Relaxed structures: P-3m1 Co2AlSi2(01-11) on C2/m Ga2O3(100)

3 cells of Co2AlSi2(01-11) on 4 of Ga2O3(100), with [1-101] along [021]; the film is strained by +4.3% and +2.2% in the plane and −2.1% along its normal. The learned potential PET-MAD placed the film on the substrate, for up to three pairs of terminations. DFT then relaxed up to 6 Å on each side of the interface, with the rest of the substrate held and the rest of the film rigid, and the same atoms of each slab alone.

The interface (15 Al, 30 Co, 64 Ga, 96 O and 30 Si atoms), relaxed in r2SCAN+rVV10:
235
Lattice="6.0793 5.807 0 -6.0793 5.807 0 0 0 50.4" pbc="T T F"
O -4.56 4.522 7.536
O -1.52 4.522 7.536
O 1.52 4.522 7.536
O 4.559 4.522 7.536
O -4.562 7.026 7.518
O -1.522 7.026 7.518
O 1.518 7.026 7.518
O 4.557 7.026 7.518
Ga -3.042 5.777 7.795
Ga -0.002 5.777 7.795
Ga 3.038 5.777 7.795
Ga -0.002 11.584 7.795
Ga -1.52 2.866 8.396
Ga 1.519 2.866 8.396
Ga -1.52 8.673 8.396
Ga 1.519 8.673 8.396
O 0 2.854 9.457
O -3.04 8.661 9.457
O 0 8.661 9.457
O 3.039 8.661 9.457
O -3.04 5.8 9.686
O 0 5.8 9.686
O 3.04 5.8 9.686
O 0 11.607 9.686
Ga -4.559 5.769 10.7
Ga -1.52 5.769 10.7
Ga 1.52 5.769 10.7
Ga 4.559 5.769 10.7
Ga -3.042 2.958 11.406
Ga -0.002 2.958 11.406
Ga 3.038 2.958 11.406
Ga -0.002 8.765 11.406
O -1.522 4.153 11.541
O 1.518 4.153 11.541
O -1.522 9.96 11.541
O 1.518 9.96 11.541
O -1.521 1.573 11.611
O 1.519 1.573 11.611
O -1.521 7.38 11.611
O 1.519 7.38 11.611
O 0 2.749 13.43
O -3.04 8.556 13.43
O 0 8.556 13.43
O 3.04 8.556 13.43
O 0 0.141 13.518
O -3.04 5.948 13.518
O 0 5.948 13.518
O 3.04 5.948 13.518
Ga -4.559 7.16 13.598
Ga -1.52 7.16 13.598
Ga 1.52 7.16 13.598
Ga 4.559 7.16 13.598
Ga -3.04 4.341 14.405
Ga 0 4.341 14.405
Ga 3.04 4.341 14.405
Ga 0 10.148 14.405
O -1.52 4.299 15.444
O 1.52 4.299 15.444
O -1.52 10.106 15.444
O 1.52 10.106 15.444
O -1.52 1.485 15.528
O 1.52 1.485 15.528
O -1.52 7.292 15.528
O 1.52 7.292 15.528
Ga 0 1.442 16.567
Ga -3.04 7.249 16.567
Ga 0 7.249 16.567
Ga 3.04 7.249 16.567
Ga -4.559 4.431 17.374
Ga -1.52 4.431 17.374
Ga 1.52 4.431 17.374
Ga 4.559 4.431 17.374
O -3.04 3.035 17.542
O 0 3.035 17.542
O 3.04 3.035 17.542
O -3.04 5.643 17.454
O 0 5.643 17.454
O 3.04 5.643 17.454
O 0 8.842 17.542
O 0 11.45 17.454
O -1.52 4.206 19.371
O 1.52 4.206 19.371
O -1.52 10.013 19.371
O 1.52 10.013 19.371
O -1.52 1.599 19.459
O 1.52 1.599 19.459
Ga 0 2.811 19.539
O -1.52 7.405 19.459
O 1.52 7.405 19.459
Ga -3.04 8.618 19.539
Ga 0 8.618 19.539
Ga 3.04 8.618 19.539
Ga -4.559 5.799 20.347
Ga -1.52 5.799 20.347
Ga 1.52 5.799 20.347
Ga 4.559 5.799 20.347
O -3.04 5.756 21.385
O 0 5.756 21.385
O 3.04 5.756 21.385
O 0 11.563 21.385
O -3.04 2.943 21.469
O 0 2.943 21.469
O 3.04 2.943 21.469
O 0 8.749 21.469
Ga -1.52 2.9 22.508
Ga 1.52 2.9 22.508
Ga -1.52 8.707 22.508
Ga 1.52 8.707 22.508
Ga 0 0.081 23.316
Ga -3.04 5.888 23.316
Ga 0 5.888 23.316
Ga 3.04 5.888 23.316
O -4.559 7.1 23.396
O -1.52 7.1 23.396
O 1.52 7.1 23.396
O 4.559 7.1 23.396
O -4.559 4.492 23.484
O -1.52 4.492 23.484
O 1.52 4.492 23.484
O 4.559 4.492 23.484
O 0 5.629 25.28
O -3.064 5.67 25.296
O 3.063 5.671 25.297
O -3.019 3.049 25.398
O 3.019 3.049 25.397
O -0.001 8.907 25.387
O -0.001 11.52 25.352
O 0 3.001 25.456
Ga -1.507 4.238 25.463
Ga 1.506 4.239 25.463
Ga -1.536 10.092 25.46
Ga 1.535 10.091 25.459
Ga 0 7.261 26.167
Ga -3.13 7.252 26.287
Ga 3.13 7.252 26.29
Ga 0 1.442 26.463
O -1.536 7.178 27.171
O 1.534 7.176 27.171
O -1.511 4.354 27.381
O 1.511 4.353 27.381
O -4.522 4.493 27.365
O 4.519 4.493 27.369
O -4.54 7.242 27.512
O 4.541 7.242 27.514
Ga 0 10.217 28.329
Ga -3.026 4.354 28.407
Ga 0 4.423 28.413
Ga 3.023 4.35 28.41
Ga -1.43 7.332 29.043
Ga 1.428 7.332 29.043
O -0.001 8.559 29.012
O -0.003 6.037 29.281
O -2.86 8.568 29.299
O 2.858 8.57 29.289
O 0.001 2.917 29.488
O -6.062 5.795 29.512
O -2.704 5.828 29.506
O 2.692 5.823 29.508
Ga -1.65 1.63 29.557
Ga 1.648 1.614 29.556
Si -2.306 5.847 31.281
Si 2.301 5.845 31.279
Co -0.002 6.944 31.313
Si -0.001 11.58 31.269
Al 0.001 2.868 31.412
Al -2.135 8.347 31.744
Al 2.128 8.342 31.753
Co -4.266 7.053 31.886
Co 4.264 7.052 31.879
Co -2.015 3.906 32.343
Co 2.012 3.906 32.346
Co -0.003 9.522 32.305
Si -4.15 4.983 32.581
Si 4.146 4.984 32.581
Si -0.002 5.196 32.634
Si -0.003 7.746 33.626
Si -2.068 2.21 33.917
Si 2.065 2.212 33.921
Co -0.002 3.376 34.032
Co -2.02 9.185 34.105
Co 2.017 9.184 34.105
Al -2.045 4.737 34.481
Al 2.041 4.739 34.482
Al -0.002 10.406 34.51
Co -4.098 5.978 34.836
Co 4.095 5.977 34.837
Co -0.002 5.935 34.917
Si -0.002 1.534 35.343
Si -1.987 7.32 35.334
Si 1.984 7.32 35.334
Si -4.055 4.097 36.323
Si -0.002 4.097 36.323
Si 4.051 4.097 36.323
Co -2.028 5.471 36.704
Co 2.025 5.471 36.704
Co -0.002 11.278 36.704
Al -4.055 6.74 37.139
Al -0.002 6.74 37.139
Al 4.051 6.74 37.139
Co -0.002 2.201 37.575
Co -2.028 8.008 37.575
Co 2.025 8.008 37.575
Si -2.028 3.576 37.956
Si 2.025 3.576 37.956
Si -0.002 9.383 37.956
Si -0.003 0.358 38.981
Si -2.029 6.165 38.981
Si 2.024 6.165 38.981
Co -4.054 7.532 39.332
Co -0.001 7.532 39.332
Co 4.052 7.532 39.332
Al -0.002 3.007 39.791
Al -2.029 8.814 39.791
Al 2.024 8.814 39.791
Co -2.028 4.269 40.203
Co 2.025 4.269 40.203
Co -0.002 10.076 40.203
Si -4.056 5.633 40.595
Si -0.003 5.633 40.595
Si 4.05 5.633 40.595
Si -2.029 2.475 41.625
Si 2.024 2.475 41.625
Si -0.003 8.282 41.625
Co -0.002 3.779 41.99
Co -2.029 9.586 41.99
Co 2.024 9.586 41.99
Al -2.03 4.999 42.597
Al 2.023 4.999 42.597
Al -0.003 10.806 42.597
Co -4.056 6.379 42.733
Co -0.003 6.379 42.733
Co 4.05 6.379 42.733
Si -0.003 1.737 42.969
Si -2.03 7.544 42.969
Si 2.023 7.544 42.969

The strained slab of P-3m1 Co2AlSi2(01-11) alone (15 Al, 30 Co and 30 Si atoms), relaxed in r2SCAN+rVV10:
75
Lattice="6.0793 5.807 0 -6.0793 5.807 0 0 0 25.6" pbc="T T F"
Si -0.003 0.219 6.989
Si -2.03 6.026 6.989
Si 2.023 6.026 6.989
Al -0.003 2.798 7.243
Co -4.056 7.216 7.202
Co -0.003 7.216 7.202
Co 4.05 7.216 7.202
Al -2.03 8.605 7.243
Al 2.023 8.605 7.243
Co -2.03 3.967 7.927
Co 2.023 3.967 7.927
Co -0.003 9.774 7.927
Si -4.056 5.294 8.307
Si -0.003 5.294 8.307
Si 4.05 5.294 8.307
Si -2.03 2.111 9.35
Si 2.023 2.111 9.35
Si -0.003 7.918 9.35
Co -0.003 3.459 9.701
Co -2.03 9.266 9.701
Co 2.023 9.266 9.701
Al -2.03 4.737 10.132
Al 2.023 4.737 10.132
Al -0.003 10.544 10.132
Co -4.056 6.013 10.592
Co -0.003 6.013 10.592
Co 4.05 6.013 10.592
Si -0.003 1.577 10.955
Si -2.03 7.384 10.955
Si 2.023 7.384 10.955
Si -4.056 4.138 11.981
Si -0.003 4.138 11.981
Si 4.05 4.138 11.981
Co -2.029 5.512 12.362
Co 2.023 5.512 12.362
Co -0.003 11.319 12.362
Al -4.056 6.781 12.797
Al -0.003 6.781 12.797
Al 4.05 6.781 12.797
Co -0.003 2.242 13.233
Co -2.03 8.049 13.233
Co 2.023 8.049 13.233
Si -2.03 3.617 13.614
Si 2.023 3.617 13.614
Si -0.003 9.424 13.614
Si -0.004 0.399 14.64
Si -2.03 6.206 14.64
Si 2.022 6.206 14.64
Co -4.056 7.574 14.99
Co -0.003 7.574 14.99
Co 4.05 7.574 14.99
Al -0.004 3.048 15.449
Al -2.03 8.855 15.449
Al 2.023 8.855 15.449
Co -2.03 4.31 15.861
Co 2.023 4.31 15.861
Co -0.003 10.117 15.861
Si -4.057 5.674 16.253
Si -0.004 5.674 16.253
Si 4.049 5.674 16.253
Si -2.031 2.516 17.283
Si 2.022 2.516 17.283
Si -0.004 8.323 17.283
Co -0.004 3.82 17.648
Co -2.03 9.627 17.648
Co 2.023 9.627 17.648
Al -2.031 5.04 18.255
Al 2.022 5.04 18.255
Al -0.005 10.847 18.255
Co -4.058 6.42 18.391
Co -0.005 6.42 18.391
Co 4.048 6.42 18.391
Si -0.005 1.778 18.627
Si -2.031 7.585 18.627
Si 2.022 7.585 18.627
